Relaxed structures from a DFT study of these cases:
- Si vacancy in Mo3Si (Pm-3n)
- Mo on Si's site in Mo3Si (Pm-3n)
- interstitial Si in Mo3Si (Pm-3n)
- interstitial Mo in Mo3Si (Pm-3n)
- Mo vacancy in Mo3Si (Pm-3n)
- Si on Mo's site in Mo3Si (Pm-3n)

They can include metastable forms and reference structures, such as a clean host or a free molecule. Learned potentials proposed many of the starting structures, and made any amorphous part.

A periodic cell (Mo161Si54), relaxed in r2SCAN:
215
Lattice="14.6531 0 0 0 14.6531 0 0 0 14.6531" pbc="T T T"
Si 0.028 0 0.01
Si 4.856 0 0.01
Mo 1.218 2.445 0.019
Mo 3.666 2.445 0.019
Mo 6.105 2.44 -0.001
Mo 8.547 2.44 0.001
Mo 10.99 2.44 0.001
Mo 13.432 2.44 -0.001
Si 0 4.882 0.001
Si 4.885 4.882 0.001
Si 9.769 4.883 0
Mo 1.222 7.327 0.001
Mo 3.662 7.327 0.001
Mo 6.105 7.327 0.002
Mo 8.547 7.327 0
Mo 10.99 7.327 0
Mo 13.433 7.327 0.002
Si 0 9.771 0.001
Si 4.885 9.771 0.001
Si 9.769 9.77 0
Mo 1.218 12.208 0.019
Mo 3.666 12.208 0.019
Mo 6.105 12.213 -0.001
Mo 8.547 12.213 0.001
Mo 10.99 12.213 0.001
Mo 13.432 12.213 -0.001
Mo 7.333 0 1.219
Mo 12.205 0 1.219
Mo 2.442 4.874 1.225
Mo 7.326 4.885 1.221
Mo 12.211 4.885 1.221
Mo 2.442 9.779 1.225
Mo 7.326 9.769 1.221
Mo 12.211 9.769 1.221
Mo 2.442 0 1.402
Mo 4.887 1.217 2.432
Mo 9.769 1.221 2.444
Mo 14.65 1.217 2.432
Si 7.323 2.442 2.444
Si 12.214 2.442 2.444
Mo 0.001 3.667 2.445
Mo 4.883 3.667 2.445
Mo 9.769 3.663 2.442
Mo 0 6.105 2.443
Mo 4.884 6.105 2.443
Mo 9.769 6.106 2.442
Si 2.442 7.327 2.44
Si 7.325 7.327 2.443
Si 12.212 7.327 2.443
Mo 0 8.548 2.443
Mo 4.884 8.548 2.443
Mo 9.769 8.547 2.442
Mo 0.001 10.986 2.445
Mo 4.883 10.986 2.445
Mo 9.769 10.991 2.442
Si 7.323 12.211 2.444
Si 12.214 12.211 2.444
Mo 4.887 13.436 2.432
Mo 9.769 13.432 2.444
Mo 14.65 13.436 2.432
Si 2.442 2.396 2.482
Si 2.442 12.257 2.482
Mo 7.325 0 3.658
Mo 12.212 0 3.658
Mo 2.442 4.883 3.668
Mo 7.327 4.885 3.663
Mo 12.21 4.885 3.663
Mo 2.442 9.77 3.668
Mo 7.327 9.768 3.663
Mo 12.21 9.768 3.663
Si 0.047 0 4.844
Si 4.838 0 4.844
Si 9.769 0 4.887
Mo 1.225 2.445 4.894
Mo 3.659 2.445 4.894
Mo 6.109 2.441 4.882
Mo 8.547 2.442 4.884
Mo 10.991 2.442 4.884
Mo 13.429 2.441 4.882
Si 0 4.881 4.882
Si 4.884 4.881 4.882
Si 9.769 4.883 4.884
Mo 1.222 7.327 4.883
Mo 3.663 7.327 4.883
Mo 6.105 7.327 4.885
Mo 8.548 7.327 4.885
Mo 10.99 7.327 4.885
Mo 13.433 7.327 4.885
Si 0 9.772 4.882
Si 4.884 9.772 4.882
Si 9.769 9.77 4.884
Mo 1.225 12.208 4.894
Mo 3.659 12.208 4.894
Mo 6.109 12.212 4.882
Mo 8.547 12.211 4.884
Mo 10.991 12.211 4.884
Mo 13.429 12.212 4.882
Mo 2.442 0 5.925
Mo 7.317 0 6.101
Mo 12.221 0 6.101
Mo 2.442 4.891 6.108
Mo 7.327 4.884 6.106
Mo 12.211 4.884 6.106
Mo 2.442 9.762 6.108
Mo 7.327 9.769 6.106
Mo 12.211 9.769 6.106
Mo 4.888 1.224 7.308
Mo 9.769 1.22 7.325
Mo 14.65 1.224 7.308
Si 2.442 2.414 7.316
Si 7.324 2.442 7.325
Si 12.213 2.442 7.325
Mo 0.002 3.663 7.327
Mo 4.882 3.663 7.327
Mo 9.769 3.663 7.324
Mo 0.002 6.105 7.325
Mo 4.882 6.105 7.325
Mo 9.769 6.105 7.327
Si 2.442 7.327 7.33
Si 7.325 7.327 7.327
Si 12.212 7.327 7.327
Mo 0.002 8.548 7.325
Mo 4.882 8.548 7.325
Mo 9.769 8.548 7.327
Mo 0.002 10.99 7.327
Mo 4.882 10.99 7.327
Mo 9.769 10.991 7.324
Si 2.442 12.239 7.316
Si 7.324 12.211 7.325
Si 12.213 12.211 7.325
Mo 4.888 13.429 7.308
Mo 9.769 13.433 7.325
Mo 14.65 13.429 7.308
Mo 2.442 0 8.454
Mo 7.322 0 8.543
Mo 12.215 0 8.543
Mo 2.442 4.877 8.549
Mo 7.326 4.884 8.548
Mo 12.211 4.884 8.548
Mo 2.442 9.776 8.549
Mo 7.326 9.769 8.548
Mo 12.211 9.769 8.548
Si 0.021 0 9.752
Si 4.863 0 9.752
Si 9.769 0 9.767
Mo 1.222 2.437 9.765
Mo 3.662 2.437 9.765
Mo 6.103 2.438 9.768
Mo 8.546 2.441 9.767
Mo 10.991 2.441 9.767
Mo 13.434 2.438 9.768
Si 0 4.882 9.769
Si 4.884 4.882 9.769
Si 9.769 4.883 9.769
Mo 1.222 7.327 9.771
Mo 3.663 7.327 9.771
Mo 6.105 7.327 9.768
Mo 8.547 7.327 9.77
Mo 10.99 7.327 9.77
Mo 13.433 7.327 9.768
Si 0 9.771 9.769
Si 4.884 9.771 9.769
Si 9.769 9.77 9.769
Mo 1.222 12.216 9.765
Mo 3.662 12.216 9.765
Mo 6.103 12.215 9.768
Mo 8.546 12.212 9.767
Mo 10.991 12.212 9.767
Mo 13.434 12.215 9.768
Mo 2.442 0 10.99
Mo 7.32 0 10.989
Mo 12.217 0 10.989
Mo 2.442 4.878 10.991
Mo 7.326 4.883 10.99
Mo 12.212 4.883 10.99
Mo 2.442 9.775 10.991
Mo 7.326 9.77 10.99
Mo 12.212 9.77 10.99
Mo 0.006 1.22 12.214
Mo 4.879 1.22 12.214
Mo 9.769 1.221 12.209
Si 2.442 2.421 12.228
Si 7.325 2.442 12.211
Si 12.213 2.442 12.211
Mo 0.004 3.661 12.211
Mo 4.88 3.661 12.211
Mo 9.769 3.663 12.211
Mo 0.001 6.104 12.213
Mo 4.883 6.104 12.213
Mo 9.769 6.105 12.21
Si 2.442 7.327 12.212
Si 7.325 7.327 12.211
Si 12.213 7.327 12.211
Mo 0.001 8.549 12.213
Mo 4.883 8.549 12.213
Mo 9.769 8.548 12.21
Mo 0.004 10.992 12.211
Mo 4.88 10.992 12.211
Mo 9.769 10.99 12.211
Si 2.442 12.232 12.228
Si 7.325 12.211 12.211
Si 12.213 12.211 12.211
Mo 0.006 13.433 12.214
Mo 4.879 13.433 12.214
Mo 9.769 13.432 12.209
Mo 7.32 0 13.43
Mo 12.218 0 13.43
Mo 2.442 4.88 13.437
Mo 7.327 4.884 13.432
Mo 12.211 4.884 13.432
Mo 2.442 9.773 13.437
Mo 7.327 9.769 13.432
Mo 12.211 9.769 13.432
Mo 2.442 0 13.526
Si 9.769 0 14.65

A periodic cell (Mo161Si55), relaxed in r2SCAN:
216
Lattice="14.6531 0 0 0 14.6531 0 0 0 14.6531" pbc="T T T"
Si 0.015 0.001 0.018
Si 4.869 0.001 0.018
Mo 1.217 2.441 0.006
Mo 3.668 2.441 0.006
Mo 6.107 2.441 0.001
Mo 8.547 2.441 0.001
Mo 10.99 2.441 0.001
Mo 13.43 2.441 0.001
Si 0 4.884 -0.001
Si 4.884 4.884 -0.001
Si 9.769 4.884 0
Mo 1.222 7.328 0
Mo 3.663 7.328 0
Mo 6.105 7.327 0.001
Mo 8.548 7.327 -0.001
Mo 10.99 7.327 -0.001
Mo 13.432 7.327 0.001
Si 0 9.77 0
Si 4.884 9.77 0
Si 9.769 9.77 0
Mo 1.217 12.213 0.009
Mo 3.668 12.213 0.009
Mo 6.107 12.212 0.001
Mo 8.547 12.213 0.001
Mo 10.99 12.213 0.001
Mo 13.43 12.212 0.001
Mo 7.332 0.001 1.218
Mo 12.206 0.001 1.218
Mo 2.442 4.887 1.219
Mo 7.327 4.884 1.221
Mo 12.211 4.884 1.221
Mo 2.442 9.774 1.222
Mo 7.326 9.769 1.221
Mo 12.211 9.769 1.221
Mo 2.442 14.648 1.301
Mo 9.769 1.221 2.442
Si 2.442 2.446 2.435
Si 7.324 2.443 2.442
Si 12.214 2.443 2.442
Mo 4.89 3.673 2.444
Mo 9.769 3.663 2.441
Mo 14.648 3.673 2.444
Mo 0.001 6.108 2.441
Mo 4.883 6.108 2.441
Mo 9.769 6.106 2.442
Si 2.442 7.329 2.441
Si 7.326 7.327 2.442
Si 12.211 7.327 2.442
Mo 0 8.546 2.442
Mo 4.884 8.546 2.442
Mo 9.769 8.548 2.442
Mo 4.888 10.981 2.446
Mo 9.769 10.99 2.442
Mo 14.649 10.981 2.446
Si 7.323 12.21 2.443
Si 12.214 12.21 2.443
Mo 9.769 13.433 2.443
Mo 0.002 1.226 2.452
Mo 4.882 1.226 2.452
Si 2.442 12.233 2.454
Mo 4.887 13.425 2.45
Mo 14.651 13.425 2.45
Mo 7.326 0 3.658
Mo 12.212 0 3.658
Si 2.442 0.098 3.663
Mo 2.442 4.886 3.668
Mo 7.328 4.886 3.663
Mo 12.209 4.886 3.663
Mo 2.442 9.77 3.669
Mo 7.328 9.767 3.663
Mo 12.209 9.767 3.663
Si 9.769 0 4.885
Mo 1.215 2.443 4.872
Mo 3.67 2.443 4.872
Mo 6.115 2.446 4.88
Mo 8.55 2.441 4.885
Mo 10.987 2.441 4.885
Mo 13.423 2.446 4.88
Si -0.001 4.882 4.884
Si 4.885 4.882 4.884
Si 9.769 4.884 4.884
Mo 1.222 7.326 4.884
Mo 3.663 7.326 4.884
Mo 6.105 7.326 4.885
Mo 8.548 7.327 4.885
Mo 10.989 7.327 4.885
Mo 13.432 7.326 4.885
Si -0.001 9.771 4.885
Si 4.885 9.771 4.885
Si 9.769 9.769 4.884
Mo 1.216 12.207 4.879
Mo 3.669 12.207 4.879
Mo 6.114 12.206 4.882
Mo 8.55 12.211 4.885
Mo 10.988 12.211 4.885
Mo 13.423 12.206 4.882
Si 0.012 14.649 4.881
Si 4.872 14.649 4.881
Mo 2.442 14.649 6.024
Mo 7.325 0 6.106
Mo 12.213 0 6.106
Mo 2.442 4.89 6.108
Mo 7.326 4.884 6.105
Mo 12.211 4.884 6.105
Mo 2.442 9.762 6.109
Mo 7.326 9.768 6.106
Mo 12.211 9.768 6.106
Mo 0.002 1.225 7.318
Mo 4.882 1.225 7.318
Mo 9.769 1.22 7.326
Si 2.442 2.425 7.306
Si 7.325 2.442 7.326
Si 12.212 2.442 7.326
Mo 0.001 3.664 7.325
Mo 4.883 3.664 7.325
Mo 9.769 3.663 7.326
Mo 0.001 6.105 7.325
Mo 4.883 6.105 7.325
Mo 9.769 6.105 7.327
Si 2.442 7.326 7.33
Si 7.326 7.326 7.327
Si 12.212 7.326 7.327
Mo 0.001 8.547 7.326
Mo 4.883 8.547 7.326
Mo 9.769 8.547 7.327
Mo 0.001 10.987 7.327
Mo 4.883 10.987 7.327
Mo 9.769 10.99 7.326
Si 2.442 12.224 7.31
Si 7.325 12.211 7.327
Si 12.212 12.211 7.327
Mo 0.002 13.427 7.319
Mo 4.883 13.427 7.319
Mo 9.769 13.433 7.327
Mo 7.327 0 8.546
Mo 12.21 0 8.546
Mo 2.442 4.879 8.548
Mo 7.327 4.884 8.547
Mo 12.21 4.884 8.547
Mo 2.442 9.772 8.55
Mo 7.327 9.768 8.548
Mo 12.21 9.768 8.548
Mo 2.442 14.652 8.525
Si 0.009 0 9.765
Si 4.875 0 9.765
Si 9.769 0 9.769
Mo 1.223 2.441 9.764
Mo 3.662 2.441 9.764
Mo 6.103 2.439 9.767
Mo 8.547 2.442 9.768
Mo 10.991 2.442 9.768
Mo 13.434 2.439 9.767
Si -0.001 4.883 9.769
Si 4.885 4.883 9.769
Si 9.769 4.883 9.769
Mo 1.221 7.326 9.77
Mo 3.664 7.326 9.77
Mo 6.105 7.326 9.768
Mo 8.548 7.326 9.769
Mo 10.989 7.326 9.769
Mo 13.432 7.326 9.768
Si -0.001 9.769 9.77
Si 4.885 9.769 9.77
Si 9.769 9.77 9.769
Mo 1.222 12.211 9.765
Mo 3.662 12.211 9.765
Mo 6.104 12.213 9.768
Mo 8.547 12.211 9.768
Mo 10.991 12.211 9.768
Mo 13.434 12.213 9.768
Mo 2.442 0 10.99
Mo 7.325 0 10.99
Mo 12.213 0 10.99
Mo 2.442 4.882 10.989
Mo 7.327 4.884 10.99
Mo 12.211 4.884 10.99
Mo 2.442 9.77 10.99
Mo 7.327 9.769 10.99
Mo 12.211 9.769 10.99
Mo 0.001 1.22 12.214
Mo 4.884 1.22 12.214
Mo 9.769 1.221 12.21
Si 2.442 2.433 12.213
Si 7.326 2.443 12.21
Si 12.212 2.443 12.21
Mo 0.002 3.661 12.211
Mo 4.882 3.661 12.211
Mo 9.769 3.663 12.212
Mo 0 6.104 12.211
Mo 4.884 6.104 12.211
Mo 9.769 6.106 12.21
Si 2.442 7.327 12.21
Si 7.326 7.327 12.211
Si 12.212 7.327 12.211
Mo 0 8.549 12.212
Mo 4.884 8.549 12.212
Mo 9.769 8.547 12.211
Mo 0.002 10.992 12.212
Mo 4.882 10.992 12.212
Mo 9.769 10.99 12.212
Si 2.442 12.22 12.216
Si 7.326 12.21 12.211
Si 12.212 12.21 12.211
Mo 0.001 13.433 12.215
Mo 4.883 13.433 12.215
Mo 9.769 13.432 12.21
Mo 7.322 0 13.431
Mo 12.215 0 13.431
Mo 2.442 4.886 13.432
Mo 7.327 4.885 13.432
Mo 12.211 4.885 13.432
Mo 2.442 9.768 13.434
Mo 7.327 9.769 13.432
Mo 12.211 9.769 13.432
Mo 2.442 0 13.455
Si 9.769 0 14.65

A periodic cell (Mo163Si53), relaxed in r2SCAN:
216
Lattice="14.6531 0 0 0 14.6531 0 0 0 14.6531" pbc="T T T"
Mo 0 0 0
Si 4.897 0 0
Si 9.756 0 0
Mo 3.665 2.44 0
Mo 6.108 2.442 0
Mo 8.545 2.442 0
Mo 10.988 2.44 0
Mo 1.232 2.478 0
Mo 13.421 2.478 0
Si 0 4.897 0
Si 4.885 4.883 0
Si 9.768 4.883 0
Mo 1.225 7.327 0
Mo 3.669 7.327 0
Mo 6.106 7.327 0
Mo 8.547 7.327 0
Mo 10.984 7.327 0
Mo 13.428 7.327 0
Si 0 9.756 0
Si 4.885 9.77 0
Si 9.768 9.77 0
Mo 1.232 12.175 0
Mo 3.665 12.213 0
Mo 6.108 12.211 0
Mo 8.545 12.211 0
Mo 10.988 12.213 0
Mo 13.421 12.175 0
Mo 2.478 0 1.232
Mo 7.327 0 1.225
Mo 12.175 0 1.232
Mo 2.45 4.892 1.224
Mo 7.327 4.886 1.221
Mo 12.203 4.892 1.224
Mo 2.45 9.761 1.224
Mo 7.327 9.767 1.221
Mo 12.203 9.761 1.224
Si 2.447 2.447 2.447
Si 7.327 2.443 2.443
Si 12.206 2.447 2.447
Mo 0 3.665 2.44
Mo 4.887 3.665 2.443
Mo 9.766 3.665 2.443
Mo 0 6.108 2.442
Mo 4.887 6.106 2.444
Mo 9.766 6.106 2.444
Si 2.443 7.327 2.443
Si 7.327 7.327 2.443
Si 12.21 7.327 2.443
Mo 0 8.545 2.442
Mo 4.887 8.548 2.444
Mo 9.766 8.548 2.444
Mo 0 10.988 2.44
Mo 4.887 10.988 2.443
Mo 9.766 10.988 2.443
Si 2.447 12.206 2.447
Si 7.327 12.21 2.443
Si 12.206 12.206 2.447
Mo 0 1.232 2.478
Mo 4.892 1.224 2.45
Mo 9.761 1.224 2.45
Mo 0 13.421 2.478
Mo 4.892 13.429 2.45
Mo 9.761 13.429 2.45
Mo 2.44 0 3.665
Mo 7.327 0 3.669
Mo 12.213 0 3.665
Mo 2.443 4.887 3.665
Mo 7.327 4.885 3.663
Mo 12.21 4.887 3.665
Mo 2.443 9.766 3.665
Mo 7.327 9.768 3.663
Mo 12.21 9.766 3.665
Si 0 0 4.897
Si 4.883 0 4.885
Si 9.77 0 4.885
Mo 3.665 2.443 4.887
Mo 6.106 2.444 4.887
Mo 8.548 2.444 4.887
Mo 10.988 2.443 4.887
Mo 1.224 2.45 4.892
Mo 13.429 2.45 4.892
Si 0 4.885 4.883
Si 4.885 4.885 4.885
Si 9.768 4.885 4.885
Mo 1.221 7.327 4.886
Mo 3.663 7.327 4.885
Mo 6.106 7.327 4.885
Mo 8.547 7.327 4.885
Mo 10.99 7.327 4.885
Mo 13.432 7.327 4.886
Si 0 9.768 4.883
Si 4.885 9.768 4.885
Si 9.768 9.768 4.885
Mo 1.224 12.203 4.892
Mo 3.665 12.21 4.887
Mo 6.106 12.209 4.887
Mo 8.548 12.209 4.887
Mo 10.988 12.21 4.887
Mo 13.429 12.203 4.892
Mo 2.442 0 6.108
Mo 7.327 0 6.106
Mo 12.211 0 6.108
Mo 2.444 4.887 6.106
Mo 7.327 4.885 6.106
Mo 12.209 4.887 6.106
Mo 2.444 9.766 6.106
Mo 7.327 9.768 6.106
Mo 12.209 9.766 6.106
Mo 0 1.225 7.327
Mo 4.886 1.221 7.327
Mo 9.767 1.221 7.327
Si 2.443 2.443 7.327
Si 7.327 2.443 7.327
Si 12.21 2.443 7.327
Mo 0 3.669 7.327
Mo 4.885 3.663 7.327
Mo 9.768 3.663 7.327
Mo 0 6.106 7.327
Mo 4.885 6.106 7.327
Mo 9.768 6.106 7.327
Si 2.443 7.327 7.327
Si 7.327 7.327 7.327
Si 12.21 7.327 7.327
Mo 0 8.547 7.327
Mo 4.885 8.547 7.327
Mo 9.768 8.547 7.327
Mo 0 10.984 7.327
Mo 4.885 10.99 7.327
Mo 9.768 10.99 7.327
Si 2.443 12.21 7.327
Si 7.327 12.21 7.327
Si 12.21 12.21 7.327
Mo 0 13.428 7.327
Mo 4.886 13.432 7.327
Mo 9.767 13.432 7.327
Mo 2.442 0 8.545
Mo 7.327 0 8.547
Mo 12.211 0 8.545
Mo 2.444 4.887 8.548
Mo 7.327 4.885 8.547
Mo 12.209 4.887 8.548
Mo 2.444 9.766 8.548
Mo 7.327 9.768 8.547
Mo 12.209 9.766 8.548
Si 0 0 9.756
Si 4.883 0 9.768
Si 9.77 0 9.768
Mo 3.665 2.443 9.766
Mo 6.106 2.444 9.766
Mo 8.548 2.444 9.766
Mo 10.988 2.443 9.766
Mo 1.224 2.45 9.761
Mo 13.429 2.45 9.761
Si 0 4.885 9.77
Si 4.885 4.885 9.768
Si 9.768 4.885 9.768
Mo 1.221 7.327 9.767
Mo 3.663 7.327 9.768
Mo 6.106 7.327 9.768
Mo 8.547 7.327 9.768
Mo 10.99 7.327 9.768
Mo 13.432 7.327 9.767
Si 0 9.768 9.77
Si 4.885 9.768 9.768
Si 9.768 9.768 9.768
Mo 1.224 12.203 9.761
Mo 3.665 12.21 9.766
Mo 6.106 12.209 9.766
Mo 8.548 12.209 9.766
Mo 10.988 12.21 9.766
Mo 13.429 12.203 9.761
Mo 2.44 0 10.988
Mo 7.327 0 10.984
Mo 12.213 0 10.988
Mo 2.443 4.887 10.988
Mo 7.327 4.885 10.99
Mo 12.21 4.887 10.988
Mo 2.443 9.766 10.988
Mo 7.327 9.768 10.99
Mo 12.21 9.766 10.988
Mo 0 1.232 12.175
Mo 4.892 1.224 12.203
Mo 9.761 1.224 12.203
Si 2.447 2.447 12.206
Si 7.327 2.443 12.21
Si 12.206 2.447 12.206
Mo 0 3.665 12.213
Mo 4.887 3.665 12.21
Mo 9.766 3.665 12.21
Mo 0 6.108 12.211
Mo 4.887 6.106 12.209
Mo 9.766 6.106 12.209
Si 2.443 7.327 12.21
Si 7.327 7.327 12.21
Si 12.21 7.327 12.21
Mo 0 8.545 12.211
Mo 4.887 8.548 12.209
Mo 9.766 8.548 12.209
Mo 0 10.988 12.213
Mo 4.887 10.988 12.21
Mo 9.766 10.988 12.21
Si 2.447 12.206 12.206
Si 7.327 12.21 12.21
Si 12.206 12.206 12.206
Mo 0 13.421 12.175
Mo 4.892 13.429 12.203
Mo 9.761 13.429 12.203
Mo 2.478 0 13.421
Mo 7.327 0 13.428
Mo 12.175 0 13.421
Mo 2.45 4.892 13.429
Mo 7.327 4.886 13.432
Mo 12.203 4.892 13.429
Mo 2.45 9.761 13.429
Mo 7.327 9.767 13.432
Mo 12.203 9.761 13.429
